Relaxed crystal structures

PrCo3Cu2 (P6/mmm), relaxed in r2SCAN:
{"group": "P6/mmm", "cell": {"a": 4.978, "c": 4.126}, "sites": [["Pr", "1a", 0, 0, 0], ["Cu", "2c", "1/3", "2/3", 0], ["Co", "3g", 0.5, 0, 0.5]]}

LiCoTe (P4/nmm), relaxed in r2SCAN:
{"group": "P4/nmm", "origin": 2, "cell": {"a": 4.088, "c": 6.512}, "sites": [["Co", "2a", 0.75, 0.25, 0], ["Te", "2c", 0.25, 0.25, 0.25], ["Li", "2c", 0.25, 0.25, 0.6956]]}

Cu2CoSn (Fm-3m), relaxed in r2SCAN:
{"group": "Fm-3m", "cell": {"a": 6.084}, "sites": [["Co", "4a", 0, 0, 0], ["Sn", "4b", 0.5, 0.5, 0.5], ["Cu", "8c", 0.25, 0.25, 0.25]]}

CoNi2Zn (I4/mmm), relaxed in r2SCAN:
{"group": "I4/mmm", "cell": {"a": 3.606, "c": 6.898}, "sites": [["Co", "2a", 0, 0, 0], ["Zn", "2b", 0, 0, 0.5], ["Ni", "4d", 0, 0.5, 0.25]]}

LiCoNi2 (Fm-3m), relaxed in r2SCAN:
{"group": "Fm-3m", "cell": {"a": 5.57}, "sites": [["Co", "4a", 0, 0, 0], ["Li", "4b", 0.5, 0.5, 0.5], ["Ni", "8c", 0.25, 0.25, 0.25]]}

CoNi2Cu (Fm-3m), relaxed in r2SCAN:
{"group": "Fm-3m", "cell": {"a": 5.599}, "sites": [["Co", "4a", 0, 0, 0], ["Cu", "4b", 0.5, 0.5, 0.5], ["Ni", "8c", 0.25, 0.25, 0.25]]}

Co4Ni8CuZn3 (Pm-3m), relaxed in r2SCAN:
{"group": "Pm-3m", "cell": {"a": 5.643}, "sites": [["Cu", "1a", 0, 0, 0], ["Zn", "3c", 0, 0.5, 0.5], ["Co", "1b", 0.5, 0.5, 0.5], ["Co", "3d", 0.5, 0, 0], ["Ni", "8g", 0.2493, 0.2493, 0.2493]]}

MgCo4Ni8Zn3 (Pm-3m), relaxed in r2SCAN:
{"group": "Pm-3m", "cell": {"a": 5.691}, "sites": [["Mg", "1a", 0, 0, 0], ["Zn", "3c", 0, 0.5, 0.5], ["Co", "1b", 0.5, 0.5, 0.5], ["Co", "3d", 0.5, 0, 0], ["Ni", "8g", 0.254, 0.254, 0.254]]}

Co4Ni8Zn3Ga (Pm-3m), relaxed in r2SCAN:
{"group": "Pm-3m", "cell": {"a": 5.665}, "sites": [["Ga", "1a", 0, 0, 0], ["Zn", "3c", 0, 0.5, 0.5], ["Co", "1b", 0.5, 0.5, 0.5], ["Co", "3d", 0.5, 0, 0], ["Ni", "8g", 0.2491, 0.2491, 0.2491]]}

Co4Ni8Zn3Ga (P4/mmm), relaxed in r2SCAN:
{"group": "P4/mmm", "cell": {"a": 5.066, "c": 6.952}, "sites": [["Ga", "1a", 0, 0, 0], ["Zn", "1c", 0.5, 0.5, 0], ["Zn", "2e", 0, 0.5, 0.5], ["Co", "1d", 0.5, 0.5, 0.5], ["Co", "1b", 0, 0, 0.5], ["Co", "2f", 0, 0.5, 0], ["Ni", "8r", 0.2517, 0.2517, 0.2509]]}
